Relaxed structures: SnS2 on HfS3

In the stack, the two sheets are strained by up to about 3% to share a cell.

The stack (Hf12S56Sn10), relaxed in r2SCAN+rVV10:
78
Lattice="6.2882 0 0 -0.052 17.9543 0 0 0 26.1994" pbc="T T F"
S 6.13 1.24 7.031
S 4.434 2.432 7.026
S 1.929 4.232 7.031
S 0.233 5.424 7.025
S 4.016 7.225 7.031
S 2.321 8.416 7.025
S 6.103 10.217 7.031
S 4.408 11.409 7.025
S 1.903 13.209 7.031
S 0.207 14.401 7.025
S 3.99 16.202 7.031
S 2.295 17.394 7.025
Hf 4.236 0.342 8.569
Hf 0.035 3.334 8.569
Hf 2.122 6.327 8.568
Hf 4.209 9.319 8.568
Hf 0.009 12.312 8.568
Hf 2.097 15.304 8.568
S 2.133 1.838 9.47
S 4.22 4.83 9.469
S 0.022 7.821 9.468
S 2.107 10.814 9.468
S 4.195 13.808 9.466
S -0.003 16.801 9.469
S 5.278 1.839 10.405
S 1.077 4.831 10.406
S 3.163 7.822 10.405
S 5.251 10.815 10.404
S 1.051 13.808 10.405
S 3.138 16.801 10.405
Hf 1.093 0.343 11.308
Hf 3.174 3.338 11.307
Hf 5.265 6.322 11.305
Hf 1.064 9.318 11.304
Hf 3.15 12.313 11.302
Hf 5.241 15.307 11.301
S 2.987 1.25 12.842
S 5.063 4.227 12.848
S 5.45 8.416 12.822
S 2.954 10.216 12.842
S 5.044 13.211 12.824
S 3.354 14.41 12.836
S 5.436 17.404 12.841
S 1.286 2.433 12.854
S 3.378 5.431 12.856
S 0.858 7.226 12.855
S 1.263 11.412 12.853
S 0.836 16.204 12.86
S 2.399 0.164 16.246
S 5.545 1.963 16.236
S 2.4 3.763 16.237
S 5.537 5.563 16.241
S 2.392 7.357 16.244
S 5.528 9.155 16.255
S 2.375 10.946 16.259
S 5.514 12.734 16.26
S 2.357 14.529 16.255
S 5.499 16.319 16.251
Sn 0.309 0.17 17.729
Sn 3.45 1.966 17.723
Sn 0.3 3.76 17.721
Sn 3.441 5.56 17.727
Sn 0.292 7.355 17.73
Sn 3.429 9.149 17.735
Sn 0.28 10.944 17.743
Sn 3.418 12.738 17.74
Sn 0.269 14.532 17.74
Sn 3.406 16.326 17.733
S 4.505 0.172 19.21
S 1.357 1.969 19.206
S 4.496 3.763 19.207
S 1.346 5.553 19.207
S 4.486 7.353 19.214
S 1.337 9.144 19.218
S 4.474 10.943 19.221
S 1.325 12.741 19.224
S 4.463 14.535 19.219
S 1.314 16.335 19.216
